Relaxed point defects in C2ON5 (P21/c)

Each is one defect in a periodic cell, named by the atoms that it adds and removes. Nearby atoms may have rearranged, and its site needn't be the most stable one. Unless it was free, the lattice is the bulk crystal's, which may come from another functional.

C in place of one O atom (C25N60O11, charge +2), loosely relaxed in r2SCAN+rVV10:
96
Lattice="9.6224 0 -0.0853 0 10.8091 0 -0.9864 0 11.5243" pbc="T T T"
N 7.864 2.994 -0.028
N 1.693 4.264 -0.011
N 7.931 6.501 -0.041
N 7.926 10.153 0.045
C 9.003 3.552 0.326
C 9.037 7.125 0.278
C 9.196 0.097 0.365
N 6.992 3.169 1.002
N 7.062 6.667 1.008
N 7.143 10.301 1.006
O 8.966 7.72 1.508
C 9.116 0.715 1.585
O 8.935 4.116 1.57
N 3.918 1.894 1.706
N 3.948 5.477 1.674
N 3.953 9.022 1.662
C 7.662 3.833 1.931
C 7.709 7.392 1.896
C 7.852 0.368 2.022
N 2.923 2.119 2.204
N 2.948 5.699 2.16
N 2.963 9.262 2.163
N 1.8 6.038 2.523
N 1.829 9.629 2.537
N 1.784 2.466 2.583
N 7.326 7.862 3.11
N 7.264 0.686 3.173
N 7.301 4.239 3.169
N 6.114 0.242 3.433
N 6.152 3.91 3.538
N 6.189 7.5 3.486
C 1.427 5.604 3.75
C 1.413 2.009 3.808
C 1.437 9.182 3.755
N 5.115 10.783 3.9
N 5.156 3.692 4.034
N 5.194 7.262 3.975
O 0.169 5.929 4.132
O 0.18 9.52 4.134
O 0.167 2.35 4.209
N 2.062 1.273 4.683
N 2.082 4.9 4.655
N 2.075 8.458 4.652
C 0.101 1.745 5.434
C 0.108 5.361 5.375
C 0.101 8.934 5.366
N 1.201 1.107 5.742
N 1.221 4.749 5.704
N 7.423 6.088 5.714
N 1.202 8.304 5.696
N 7.416 9.675 5.712
N 7.428 2.5 5.792
C 8.535 5.474 6.045
C 8.523 9.052 6.033
C 8.526 1.862 6.106
N 6.55 2.332 6.834
N 6.557 5.935 6.761
N 6.55 9.521 6.764
O 8.44 1.256 7.331
O 8.467 4.902 7.285
O 8.453 8.474 7.27
N 3.46 7.11 7.422
N 3.422 10.601 7.355
N 3.421 3.563 7.46
C 7.183 1.591 7.717
C 7.208 5.228 7.665
C 7.198 8.805 7.66
N 2.463 6.881 7.911
N 2.427 10.4 7.854
N 2.424 3.339 7.952
N 1.275 10.076 8.236
N 1.278 2.996 8.321
N 1.321 6.531 8.284
N 6.787 1.121 8.929
N 6.835 4.791 8.89
N 6.835 8.366 8.891
N 5.644 1.485 9.285
N 5.686 5.122 9.256
N 5.7 8.714 9.28
C 0.933 10.553 9.446
C 0.948 6.982 9.506
C 0.91 3.427 9.55
N 4.686 5.336 9.744
N 4.641 1.727 9.755
N 4.715 8.942 9.794
O -0.347 3.095 9.937
O -0.304 6.643 9.901
O -0.307 10.275 9.887
N 1.648 0.477 10.307
N 1.59 7.719 10.389
N 1.566 4.123 10.458
C -0.311 0.09 11.114
C -0.375 7.24 11.129
C -0.408 3.658 11.183
N 0.852 0.689 11.362
N 0.725 7.879 11.441

C in place of one O atom (C25N60O11, charge -2), loosely relaxed in r2SCAN+rVV10:
96
Lattice="9.6224 0 -0.0853 0 10.8091 0 -0.9864 0 11.5243" pbc="T T T"
N 1.775 7.703 0.012
C 8.898 3.651 0.216
C 9.005 7.213 0.253
N 8.469 10.345 0.328
C -0.062 0.25 0.791
N 6.978 6.881 0.912
N 6.919 3.23 0.96
N 7.527 10.47 1.276
O 8.84 4.253 1.442
O 8.969 7.651 1.543
N 3.917 5.306 1.605
N 3.972 8.905 1.694
C 7.58 3.928 1.843
C 7.675 7.428 1.873
C 9.342 0.877 1.968
N 2.94 5.552 2.13
C 8.029 0.454 2.246
N 3.811 2.137 2.194
N 2.942 9.014 2.164
N 2.686 2.312 2.297
N 1.491 2.601 2.3
N 1.827 5.927 2.539
N 1.752 9.177 2.464
C 0.599 1.646 3.022
N 7.23 4.415 3.066
N 7.32 7.78 3.137
N 7.253 0.801 3.36
N 6.165 0.241 3.498
N 6.179 7.445 3.492
N 6.164 3.989 3.554
C 1.406 8.922 3.749
C 1.469 5.496 3.78
N 5.145 10.619 3.789
N 1.369 0.786 3.931
O -0.248 2.434 3.891
N 5.18 7.204 3.977
O 0.101 9.12 4.058
N 5.244 3.709 4.155
O 0.212 5.845 4.154
N 2.129 4.84 4.694
N 2.11 8.436 4.74
N 0.829 0.899 5.131
C -0.134 1.798 5.12
C 0.158 5.324 5.418
C 0.079 8.782 5.374
N 7.474 6.074 5.731
N 7.364 9.476 5.684
N 1.263 4.734 5.767
N 1.233 8.36 5.807
N 7.458 2.795 5.932
C 8.492 1.98 5.997
C 8.498 8.949 6.037
C 8.585 5.497 6.088
N 6.604 5.954 6.801
N 6.537 9.426 6.794
O 8.451 1.192 7.142
N 6.678 2.543 7.062
N 3.243 10.679 7.141
O 8.499 8.528 7.341
N 3.344 3.163 7.415
O 8.543 5.016 7.366
N 3.489 7.098 7.488
C 7.293 1.612 7.718
C 7.271 5.313 7.721
C 7.246 8.865 7.735
N 2.356 10.428 7.809
N 2.315 3.05 7.881
N 2.461 6.914 7.934
N 1.145 2.825 8.24
N 1.291 6.645 8.256
N 1.342 10.041 8.416
N 6.96 0.984 8.895
N 6.913 4.908 8.969
N 6.953 8.545 9.024
N 5.847 1.309 9.347
N 5.725 5.089 9.278
C 0.788 3.375 9.435
C 0.942 7.028 9.515
N 5.847 8.917 9.452
C 1.132 10.655 9.63
N 4.683 5.183 9.722
O -0.359 6.837 9.843
N 4.852 1.51 9.859
O -0.453 3.051 9.873
N 4.88 9.163 9.997
N 1.43 4.185 10.231
N 1.861 0.707 10.267
O -0.016 10.325 10.261
N 1.658 7.541 10.476
C -0.514 3.745 11.053
C -0.375 7.286 11.139
N 0.57 4.422 11.291
C 0.053 0.3 11.411
N 1.152 1.005 11.429
N 6.8 3.056 11.424
N 6.871 6.745 11.378

C in place of one O atom (C25N60O11, charge +1, atomic moments summing to 0.6 μB), loosely relaxed in r2SCAN+rVV10:
96
Lattice="9.6224 0 -0.0853 0 10.8091 0 -0.9864 0 11.5243" pbc="T T T"
N 7.836 10.59 0.031
N 8.027 6.297 0.089
C 9.058 3.408 0.223
C 9.015 7.119 0.286
C 9.176 0.203 0.436
N 7.092 2.92 0.948
N 7.059 10.685 1.022
N 7.129 6.484 1.128
O 8.846 7.878 1.413
O 9.004 3.942 1.477
N 3.939 5.437 1.617
N 4.005 1.89 1.743
N 3.884 9.027 1.704
C 9.118 0.562 1.75
C 7.749 3.614 1.865
C 7.65 7.424 1.875
N 2.948 5.709 2.099
C 7.82 0.381 2.159
N 2.994 2.108 2.212
N 2.901 9.276 2.216
N 1.823 6.095 2.48
N 1.839 2.427 2.555
N 1.781 9.645 2.616
N 7.197 8.024 3.016
N 7.386 4.05 3.088
N 7.31 0.549 3.384
N 6.219 3.785 3.451
N 6.126 7.559 3.462
N 6.115 0.239 3.597
C 1.444 5.614 3.702
C 1.462 1.996 3.793
C 1.403 9.176 3.841
N 5.209 3.64 3.946
N 5.087 0.014 4.019
N 5.17 7.239 3.981
O 0.193 5.958 4.101
O 0.191 2.312 4.155
O 0.14 9.502 4.222
N 2.085 4.873 4.566
N 2.098 1.294 4.692
N 2.052 8.472 4.729
C 0.122 5.349 5.327
C 0.113 1.748 5.401
C 0.075 8.92 5.459
N 1.212 4.707 5.63
N 1.211 1.137 5.742
N 7.43 2.505 5.699
N 7.459 6.124 5.696
N 1.176 8.309 5.79
N 7.381 9.627 5.801
C 8.518 1.88 6.05
C 8.546 5.478 6.004
C 8.494 9.039 6.133
N 6.522 2.332 6.726
N 6.584 5.96 6.759
N 6.52 9.485 6.874
O 8.474 4.869 7.228
O 8.414 1.285 7.276
N 3.467 3.633 7.361
O 8.447 8.487 7.385
N 3.372 10.585 7.387
N 3.464 7.147 7.461
C 7.143 1.612 7.624
C 7.222 5.215 7.623
C 7.188 8.811 7.772
N 2.487 3.352 7.857
N 2.479 6.867 7.949
N 2.358 10.486 7.882
N 1.362 2.953 8.23
N 1.168 10.308 8.24
N 1.375 6.44 8.348
N 6.729 1.137 8.831
N 6.846 4.727 8.842
N 6.835 8.397 9.025
N 5.599 1.514 9.192
N 5.728 5.107 9.241
N 5.699 8.755 9.399
C 0.982 3.345 9.469
C 0.935 7.009 9.506
C 0.88 10.689 9.491
N 4.603 1.773 9.671
N 4.745 5.373 9.743
O -0.271 2.976 9.837
N 4.703 9.007 9.882
O -0.387 10.518 9.906
O -0.266 6.564 9.961
N 1.469 7.925 10.274
N 1.66 0.431 10.423
N 1.617 4.033 10.397
C -0.352 3.524 11.089
C -0.419 7.3 11.106
C -0.33 0.175 11.192
N 0.579 8.106 11.321
N 6.954 2.808 11.409
N 0.747 4.143 11.443
N 0.888 0.604 11.501

C in place of one O atom (C25N60O11, charge -1, atomic moments summing to 0.7 μB), loosely relaxed in r2SCAN+rVV10:
96
Lattice="9.6224 0 -0.0853 0 10.8091 0 -0.9864 0 11.5243" pbc="T T T"
N 1.759 7.741 -0.01
C 8.898 3.646 0.207
C 9 7.213 0.241
N 8.438 10.388 0.325
C 9.535 0.271 0.709
N 6.916 3.237 0.949
N 6.978 6.873 0.908
N 7.495 10.501 1.278
O 8.837 4.261 1.426
O 8.962 7.669 1.525
N 3.93 5.309 1.589
N 3.989 8.889 1.691
C 7.574 3.946 1.825
C 7.671 7.437 1.862
C 9.321 0.885 1.978
N 2.957 5.56 2.118
N 3.814 2.126 2.234
N 2.962 8.995 2.165
C 8.005 0.458 2.258
N 2.691 2.287 2.345
N 1.489 2.583 2.327
N 1.847 5.94 2.533
N 1.773 9.167 2.478
C 0.586 1.66 2.99
N 7.226 4.445 3.046
N 7.316 7.8 3.124
N 7.263 0.792 3.393
N 6.159 0.256 3.529
N 6.151 4.041 3.53
N 6.181 7.45 3.485
C 1.481 5.49 3.764
C 1.422 8.869 3.752
N 5.132 10.661 3.824
N 1.323 0.799 3.934
O -0.287 2.448 3.903
N 5.187 7.198 3.974
N 5.224 3.781 4.129
O 0.121 9.09 4.066
O 0.24 5.873 4.161
N 2.115 4.772 4.652
N 2.12 8.382 4.747
N 0.772 0.883 5.119
C -0.198 1.801 5.07
C 0.169 5.312 5.405
C 0.093 8.752 5.383
N 1.25 4.662 5.727
N 7.496 6.089 5.73
N 7.402 9.513 5.7
N 1.244 8.319 5.815
N 7.399 2.783 5.918
C 8.44 1.997 5.983
C 8.514 8.937 6.047
C 8.6 5.497 6.081
N 6.624 5.975 6.798
N 6.567 9.47 6.805
N 6.636 2.534 7.035
O 8.437 1.219 7.118
N 3.232 10.692 7.152
O 8.497 8.487 7.34
O 8.549 4.994 7.351
N 3.398 3.209 7.464
N 3.509 7.099 7.503
C 7.28 1.608 7.704
C 7.281 5.314 7.714
C 7.254 8.86 7.734
N 2.341 10.451 7.819
N 2.365 3.07 7.915
N 2.482 6.898 7.945
N 1.195 2.82 8.258
N 1.315 6.607 8.265
N 1.314 10.084 8.416
N 6.963 0.993 8.875
N 6.919 4.898 8.955
N 6.946 8.523 9.014
N 5.848 1.319 9.339
N 5.732 5.095 9.271
N 5.838 8.9 9.438
C 0.817 3.361 9.453
C 0.95 7.015 9.512
C 1.119 10.666 9.648
N 4.694 5.196 9.719
O -0.348 6.804 9.842
N 4.866 1.511 9.87
O -0.434 3.044 9.87
N 4.87 9.154 9.976
O -0.055 10.373 10.25
N 1.881 0.66 10.325
N 1.454 4.158 10.266
N 1.65 7.57 10.462
C -0.506 3.731 11.054
C -0.381 7.288 11.125
N 0.581 4.396 11.314
C 0.038 0.302 11.421
N 6.802 3.049 11.417
N 6.869 6.73 11.372
N 1.169 0.951 11.487

C in place of one N atom (C25N59O12, charge +1), loosely relaxed in r2SCAN+rVV10:
96
Lattice="9.6224 0 -0.0853 0 10.8091 0 -0.9864 0 11.5243" pbc="T T T"
N 7.899 10.206 -0.067
N 7.97 2.848 -0.031
N 7.9 6.589 -0.023
C 9.046 3.515 0.286
C 9.012 7.196 0.297
C 9.048 10.789 0.323
N 7.037 10.291 0.93
N 7.083 2.999 1.015
N 7.039 6.741 1.036
O 8.948 4.125 1.504
O 8.958 7.77 1.539
O 8.965 0.453 1.577
N 3.971 8.964 1.625
N 3.954 1.877 1.707
N 3.956 5.465 1.689
C 7.698 3.757 1.891
C 7.7 7.439 1.935
C 7.672 0.129 1.95
N 2.955 2.09 2.199
N 2.955 5.699 2.169
N 3.005 9.236 2.151
N 1.814 6.05 2.534
N 1.802 2.415 2.557
N 1.887 9.627 2.552
N 7.267 0.435 3.141
N 7.305 4.234 3.101
N 7.349 7.865 3.172
C 6.045 0.142 3.509
N 6.166 3.882 3.478
N 6.204 7.529 3.549
C 1.418 1.979 3.784
C 1.436 5.596 3.76
C 1.515 9.194 3.781
N 4.965 10.741 3.919
N 5.171 3.658 3.972
N 5.209 7.305 4.043
O 0.147 2.301 4.141
O 0.179 5.933 4.145
O 0.254 9.534 4.158
N 2.081 4.877 4.646
N 2.055 1.291 4.704
N 2.148 8.475 4.682
C 0.056 1.743 5.384
C 0.107 5.348 5.38
C 0.167 8.961 5.395
N 1.163 1.144 5.738
N 7.379 2.501 5.732
N 1.205 4.722 5.701
N 7.433 6.1 5.74
N 1.266 8.333 5.725
N 7.485 9.695 5.728
C 8.477 1.866 6.046
C 8.531 5.472 6.055
C 8.587 9.078 6.059
N 6.505 2.35 6.782
N 6.562 5.947 6.8
N 6.602 9.542 6.769
O 8.404 1.285 7.283
O 8.464 4.886 7.291
O 8.508 8.495 7.297
N 3.459 3.57 7.409
N 3.424 10.745 7.431
N 3.46 7.118 7.458
C 7.15 1.626 7.667
C 7.209 5.226 7.682
C 7.245 8.829 7.664
N 2.471 3.319 7.907
N 2.459 6.895 7.943
N 2.425 10.551 7.926
N 1.344 2.944 8.295
N 1.316 6.555 8.316
N 1.264 10.242 8.291
N 6.778 1.18 8.896
N 6.837 4.77 8.909
N 6.857 8.376 8.886
N 5.709 8.716 9.238
N 5.642 1.534 9.27
N 5.697 5.115 9.281
C 0.966 3.41 9.515
C 0.929 7.039 9.524
C 0.912 10.641 9.526
N 4.702 8.945 9.709
N 4.645 1.771 9.76
N 4.698 5.344 9.768
O -0.282 3.05 9.911
O -0.319 6.687 9.923
O -0.348 10.349 9.909
N 1.602 4.147 10.394
N 1.56 7.803 10.386
N 1.604 0.494 10.454
C -0.363 3.65 11.14
C -0.402 7.307 11.14
C -0.386 0.072 11.171
N 0.684 7.966 11.438
N 0.762 0.639 11.498
N 0.727 4.295 11.451

O in place of one C atom (C23N60O13, charge -2), loosely relaxed in r2SCAN+rVV10:
96
Lattice="9.6224 0 -0.0853 0 10.8091 0 -0.9864 0 11.5243" pbc="T T T"
N 1.823 0.596 0.013
N 7.977 10.225 0.061
C 9.069 0.1 0.287
C 8.929 7.145 0.289
N 6.99 2.217 0.817
N 7.032 10.588 0.946
N 6.911 6.857 0.981
N 6.919 3.312 1.34
O 8.937 0.959 1.382
N 3.93 2.043 1.426
C 7.549 0.917 1.598
O 8.918 7.622 1.569
N 3.885 9.012 1.592
N 3.905 5.397 1.682
C 7.627 7.412 1.921
N 2.956 2.223 1.981
N 2.889 9.224 2.095
N 2.924 5.673 2.181
N 1.852 2.546 2.451
N 1.743 9.532 2.472
C 7.413 3.856 2.555
O 8.532 4.31 2.644
N 1.814 6.076 2.58
N 7.217 1.064 3.007
N 7.298 7.809 3.184
N 6.22 0.426 3.362
N 6.419 4.339 3.463
C 1.496 1.964 3.629
N 6.151 7.523 3.564
C 1.417 9.134 3.728
N 5.526 3.566 3.822
C 1.445 5.617 3.808
N 5.316 10.681 3.786
O 0.289 2.332 4.119
N 5.15 7.328 4.064
O 0.158 9.45 4.119
N 4.669 2.963 4.275
O 0.25 6.053 4.269
N 2.13 1.122 4.407
N 2.054 4.807 4.633
N 2.1 8.498 4.645
C 0.243 1.653 5.298
C 0.134 8.957 5.392
N 1.304 0.927 5.503
C 0.15 5.385 5.455
N 7.635 2.509 5.721
N 1.197 4.657 5.71
N 1.253 8.387 5.733
N 7.47 9.734 5.73
N 7.537 6.26 5.89
C 8.701 1.827 6.017
C 8.582 5.53 6.142
C 8.566 9.124 6.071
N 6.77 2.381 6.791
N 6.602 9.605 6.802
N 6.643 6.047 6.926
O 8.619 1.228 7.246
N 3.7 3.419 7.223
O 8.462 4.824 7.307
O 8.51 8.59 7.328
N 3.381 6.952 7.473
N 3.497 10.636 7.459
C 7.389 1.627 7.659
N 2.731 3.073 7.722
C 7.226 5.194 7.729
C 7.251 8.924 7.71
N 2.353 6.801 7.934
N 2.5 10.397 7.955
N 1.669 2.615 8.153
N 1.182 6.564 8.268
N 1.375 10.056 8.349
N 6.993 1.179 8.883
N 6.802 4.628 8.889
N 6.899 8.492 8.948
N 5.842 1.533 9.215
C 1.205 3.231 9.315
N 5.7 5.041 9.302
N 5.747 8.774 9.325
C 0.838 6.966 9.524
C 1.022 10.525 9.592
N 4.828 1.768 9.668
O -0.054 2.939 9.657
N 4.725 5.318 9.811
N 4.74 8.936 9.824
O -0.445 6.728 9.881
O -0.265 10.278 9.958
N 1.836 4.047 10.091
N 1.533 7.587 10.436
N 1.708 0.363 10.479
C -0.216 3.767 10.89
N 0.94 4.399 11.112
C -0.315 0.069 11.204
C -0.465 7.222 11.155
O 8.316 3.763 11.353
N 6.785 6.694 11.436
N 0.671 7.749 11.504

O in place of one C atom (C23N60O13, charge -1, atomic moments summing to 0.7 μB), loosely relaxed in r2SCAN+rVV10:
96
Lattice="9.6224 0 -0.0853 0 10.8091 0 -0.9864 0 11.5243" pbc="T T T"
N 7.985 10.154 -0.028
N 1.846 0.474 0.065
C 8.969 7.138 0.262
C 9.088 10.751 0.322
N 6.703 2.593 0.784
N 6.946 6.862 0.957
N 7.096 10.303 1.025
N 6.743 3.687 1.211
N 3.892 2.016 1.485
O 8.94 7.681 1.52
O 9.013 0.486 1.572
N 3.819 5.325 1.553
N 3.921 9.007 1.643
C 7.743 0.18 1.927
C 7.652 7.456 1.878
N 2.904 2.235 2
O 8.622 4.729 2.146
N 2.881 5.649 2.104
N 2.921 9.207 2.143
C 7.527 4.277 2.329
N 1.789 2.577 2.426
N 1.773 9.51 2.513
N 1.824 6.117 2.57
N 7.335 0.641 3.149
N 7.317 7.871 3.136
N 6.199 0.264 3.496
N 6.783 4.543 3.481
N 6.182 7.55 3.529
C 1.438 2.033 3.622
N 5.795 3.827 3.719
C 1.47 5.632 3.793
C 1.442 9.132 3.775
N 5.191 10.807 3.949
N 5.191 7.327 4.037
O 0.209 2.38 4.079
N 4.893 3.243 4.1
O 0.172 9.436 4.143
O 0.28 6.064 4.275
N 2.085 1.229 4.427
N 2.087 4.805 4.594
N 2.124 8.524 4.71
C 0.164 1.713 5.272
C 0.136 8.961 5.424
N 1.242 1.025 5.507
C 0.204 5.385 5.459
N 7.532 2.517 5.688
N 1.248 4.643 5.683
N 7.438 9.676 5.73
N 1.261 8.418 5.787
N 7.591 6.249 5.902
C 8.611 1.852 5.983
C 8.553 9.107 6.085
C 8.642 5.53 6.159
N 6.673 2.364 6.76
N 6.558 9.537 6.79
N 6.695 6.034 6.934
O 8.547 1.242 7.204
O 8.523 4.825 7.326
O 8.494 8.589 7.347
N 3.707 3.825 7.378
N 3.489 10.743 7.436
N 3.464 7.077 7.496
C 7.311 1.615 7.619
C 7.284 5.192 7.743
C 7.22 8.886 7.709
N 2.761 3.375 7.838
N 2.439 6.872 7.942
N 2.489 10.527 7.931
N 1.738 2.789 8.2
N 1.278 6.567 8.266
N 1.346 10.212 8.303
N 6.919 1.151 8.84
N 6.865 4.642 8.916
N 6.859 8.452 8.945
N 5.793 1.542 9.205
N 5.751 5.039 9.311
N 5.707 8.748 9.312
C 1.119 3.239 9.357
C 0.905 6.969 9.514
O -0.043 2.638 9.638
C 1.022 10.586 9.575
N 4.789 1.816 9.661
N 4.764 5.3 9.806
N 4.701 8.934 9.804
O -0.371 6.686 9.869
O -0.269 10.352 9.922
N 1.51 4.125 10.212
N 1.571 7.625 10.424
N 1.732 0.315 10.528
C -0.421 3.269 10.915
C -0.423 7.212 11.128
C -0.296 0.025 11.202
N 0.53 4.152 11.22
O 8.165 2.886 11.363
N 6.832 6.654 11.426
N 0.693 7.779 11.482

O in place of one N atom (C24N59O13, charge +1), loosely relaxed in r2SCAN+rVV10:
96
Lattice="9.6224 0 -0.0853 0 10.8091 0 -0.9864 0 11.5243" pbc="T T T"
N 7.922 10.057 -0.04
N 8.096 6.284 0.118
C 8.984 10.75 0.243
C 9.055 3.603 0.331
C 9.101 7.084 0.339
N 6.985 3.153 1.002
N 7.043 10.217 1.019
N 7.21 6.453 1.173
O 8.89 0.587 1.45
O 8.957 7.801 1.493
O 8.977 4.011 1.581
N 3.952 1.876 1.703
N 3.973 5.491 1.711
N 3.947 9.078 1.688
C 7.653 0.194 1.867
C 7.67 3.736 1.944
C 7.756 7.356 1.948
N 2.948 2.104 2.182
N 2.967 5.721 2.184
N 2.954 9.339 2.171
N 1.82 6.053 2.542
N 1.81 2.447 2.553
N 1.828 9.719 2.552
N 7.269 0.693 3.076
N 7.328 7.919 3.11
N 7.359 4.115 3.188
N 6.166 0.285 3.496
N 6.207 7.535 3.506
N 6.192 3.855 3.568
C 1.439 1.996 3.787
C 1.447 5.593 3.772
C 1.441 9.223 3.763
N 5.194 0.011 4.014
N 5.215 7.289 3.998
N 5.199 3.698 4.086
O 0.178 5.9 4.142
O 0.167 2.3 4.152
O 0.189 9.569 4.16
N 2.072 8.462 4.618
N 2.098 1.321 4.689
N 2.099 4.891 4.66
C 0.107 1.743 5.401
C 0.112 5.321 5.382
C 0.109 8.939 5.375
N 1.218 1.161 5.745
N 7.415 2.46 5.729
N 1.217 4.719 5.713
N 7.418 6.03 5.689
N 1.192 8.282 5.673
N 7.456 9.733 5.757
C 8.523 5.44 6.041
C 8.52 1.862 6.065
C 8.533 9.067 6.054
N 6.53 5.876 6.74
N 6.536 2.303 6.788
N 6.574 9.557 6.81
O 8.458 1.299 7.311
O 8.451 4.883 7.29
O 8.447 8.435 7.267
N 3.41 3.493 7.433
N 3.452 7.185 7.392
N 3.448 10.731 7.424
C 7.179 5.198 7.647
C 7.192 1.614 7.681
C 7.197 8.788 7.663
N 2.406 3.324 7.927
N 2.477 6.921 7.907
N 2.454 10.483 7.912
N 1.236 3.047 8.285
N 1.366 6.525 8.319
N 1.328 10.105 8.294
N 6.823 1.172 8.921
N 6.791 4.753 8.88
N 6.799 8.289 8.871
N 5.679 8.69 9.25
N 5.679 1.511 9.281
N 5.669 5.149 9.255
C 0.887 3.451 9.514
C 0.988 7.017 9.532
C 0.916 10.63 9.48
N 4.68 5.426 9.74
N 4.69 8.971 9.731
N 4.675 1.75 9.759
O -0.381 3.189 9.894
O -0.25 6.633 9.946
O -0.314 10.23 9.898
N 1.499 0.656 10.302
N 1.609 7.791 10.387
N 1.588 4.084 10.458
C -0.431 0.092 11.084
C -0.395 3.699 11.16
C -0.33 7.26 11.162
N 0.611 0.824 11.353
O 6.951 3.064 11.45
N 0.757 4.232 11.504
N 0.739 7.943 11.45

O in place of one N atom (C24N59O13, charge -1), loosely relaxed in r2SCAN+rVV10:
96
Lattice="9.6224 0 -0.0853 0 10.8091 0 -0.9864 0 11.5243" pbc="T T T"
N 7.981 2.816 -0.06
N 7.957 10.13 0.036
C 9.019 3.526 0.283
C 9.003 7.138 0.265
C 9.063 10.743 0.339
N 7.032 2.989 0.914
N 6.98 6.782 0.907
N 7.088 10.326 1.095
O 8.845 4.184 1.463
O 8.948 7.622 1.541
O 9.01 0.548 1.558
N 3.972 1.941 1.678
N 3.912 5.478 1.67
N 3.965 9.094 1.695
C 7.561 3.798 1.836
C 7.655 7.353 1.873
C 7.746 0.252 1.955
N 2.979 2.161 2.179
N 2.931 5.708 2.192
N 2.96 9.314 2.174
N 1.817 9.651 2.537
N 1.838 2.5 2.565
N 1.806 6.08 2.587
N 7.081 4.336 2.955
N 7.298 7.744 3.121
N 7.4 0.747 3.169
N 5.959 3.681 3.332
N 6.24 0.494 3.543
N 6.154 7.406 3.489
C 1.467 2.007 3.776
C 1.407 5.594 3.795
C 1.439 9.2 3.763
N 5.23 0.338 4.035
N 5.161 7.175 3.984
O 0.171 9.519 4.13
O 0.213 2.341 4.175
O 0.156 5.963 4.18
O 5.358 4.235 4.265
N 2.102 1.25 4.634
N 2.016 4.833 4.666
N 2.087 8.512 4.664
C 0.137 1.722 5.39
C 0.052 5.347 5.394
C 0.103 8.961 5.376
N 1.224 1.072 5.691
N 1.122 4.679 5.712
N 1.204 8.359 5.719
N 7.414 9.689 5.709
N 7.471 2.475 5.754
N 7.44 6.235 5.837
C 8.523 9.099 6.044
C 8.561 1.843 6.068
C 8.484 5.501 6.079
N 6.594 2.301 6.809
N 6.548 9.54 6.779
N 6.571 6.054 6.9
O 8.491 1.232 7.297
O 8.388 4.815 7.265
O 8.479 8.558 7.298
N 3.457 3.551 7.436
N 3.444 7.138 7.43
N 3.458 10.726 7.452
C 7.232 1.569 7.681
C 7.167 5.213 7.7
C 7.214 8.866 7.677
N 2.47 3.284 7.931
N 2.447 6.893 7.916
N 2.462 10.487 7.943
N 1.355 2.893 8.327
N 1.315 6.536 8.292
N 1.331 10.133 8.324
N 6.843 1.085 8.895
N 6.768 4.676 8.89
N 6.868 8.426 8.917
N 5.719 1.465 9.274
N 5.652 5.059 9.29
N 5.723 8.73 9.297
C 0.964 3.389 9.541
C 0.942 6.996 9.521
C 0.967 10.594 9.556
N 4.723 1.721 9.756
N 4.661 5.313 9.784
N 4.722 8.927 9.795
O -0.286 3.035 9.934
O -0.322 6.677 9.898
O -0.294 10.276 9.943
N 1.627 0.483 10.438
N 1.586 4.15 10.395
N 1.591 7.698 10.408
C -0.389 7.25 11.14
C -0.348 0.044 11.184
C -0.384 3.664 11.155
N 6.884 6.638 11.389
N 0.758 0.649 11.504
N 0.698 4.328 11.453
N 0.712 7.861 11.47

N in place of one C atom (C23N61O12, charge +1), loosely relaxed in r2SCAN+rVV10:
96
Lattice="9.6224 0 -0.0853 0 10.8091 0 -0.9864 0 11.5243" pbc="T T T"
N 7.902 3.029 -0.042
N 1.68 4.23 0.006
N 7.908 10.062 -0.044
N 8.08 6.273 0.134
C 8.977 10.743 0.248
N 9.054 3.511 0.298
C 9.073 7.087 0.354
N 7.07 3.16 0.976
N 7.028 10.226 1.014
N 7.197 6.445 1.192
O 8.886 0.578 1.457
O 8.941 7.808 1.509
O 9.054 4.003 1.587
N 3.964 1.882 1.685
N 3.963 5.486 1.687
N 3.939 9.075 1.684
C 7.645 0.19 1.866
C 7.767 3.755 1.95
C 7.74 7.358 1.957
N 2.961 2.105 2.17
N 2.965 5.726 2.172
N 2.948 9.338 2.17
N 1.824 2.446 2.546
N 1.828 6.073 2.548
N 1.824 9.721 2.553
N 7.259 0.701 3.07
N 7.318 7.925 3.121
N 7.444 4.124 3.182
N 6.158 0.287 3.493
N 6.261 3.885 3.543
N 6.197 7.54 3.515
C 1.455 1.996 3.78
C 1.46 5.606 3.776
C 1.438 9.226 3.765
N 5.188 0.011 4.014
N 5.258 3.752 4.043
N 5.204 7.297 4.007
O 0.183 2.303 4.142
O 0.189 5.909 4.148
O 0.185 9.569 4.161
N 2.07 8.47 4.624
N 2.116 1.321 4.681
N 2.114 4.898 4.657
C 0.12 1.744 5.391
C 0.124 5.326 5.386
C 0.103 8.942 5.376
N 1.232 1.162 5.734
N 7.431 2.472 5.71
N 1.23 4.723 5.709
N 7.422 6.014 5.684
N 1.188 8.29 5.676
N 7.443 9.726 5.748
C 8.53 1.862 6.048
C 8.533 5.44 6.044
C 8.524 9.067 6.051
N 6.534 5.861 6.735
N 6.541 2.309 6.758
N 6.558 9.548 6.799
O 8.453 1.288 7.286
O 8.463 4.892 7.296
O 8.436 8.44 7.265
N 3.441 7.177 7.41
N 3.446 10.74 7.429
N 3.393 3.506 7.461
C 7.188 5.198 7.649
C 7.184 1.604 7.65
C 7.182 8.787 7.657
N 2.387 3.327 7.948
N 2.461 6.919 7.921
N 2.452 10.494 7.916
N 1.224 3.037 8.31
N 1.347 6.529 8.33
N 1.324 10.118 8.295
N 6.804 1.147 8.879
N 6.804 4.76 8.885
N 6.787 8.29 8.867
N 5.668 1.503 9.248
N 5.668 8.692 9.247
N 5.677 5.146 9.255
C 0.884 3.451 9.545
C 0.967 7.024 9.54
C 0.916 10.633 9.487
N 4.674 1.755 9.738
N 4.685 5.416 9.738
N 4.681 8.973 9.731
O -0.398 3.137 9.92
O -0.319 10.242 9.897
O -0.27 6.641 9.96
N 1.502 0.644 10.322
N 1.585 7.798 10.394
N 1.556 4.108 10.468
C -0.437 0.085 11.092
C -0.408 3.655 11.163
C -0.359 7.269 11.174
N 0.611 0.807 11.37
N 0.712 7.95 11.457
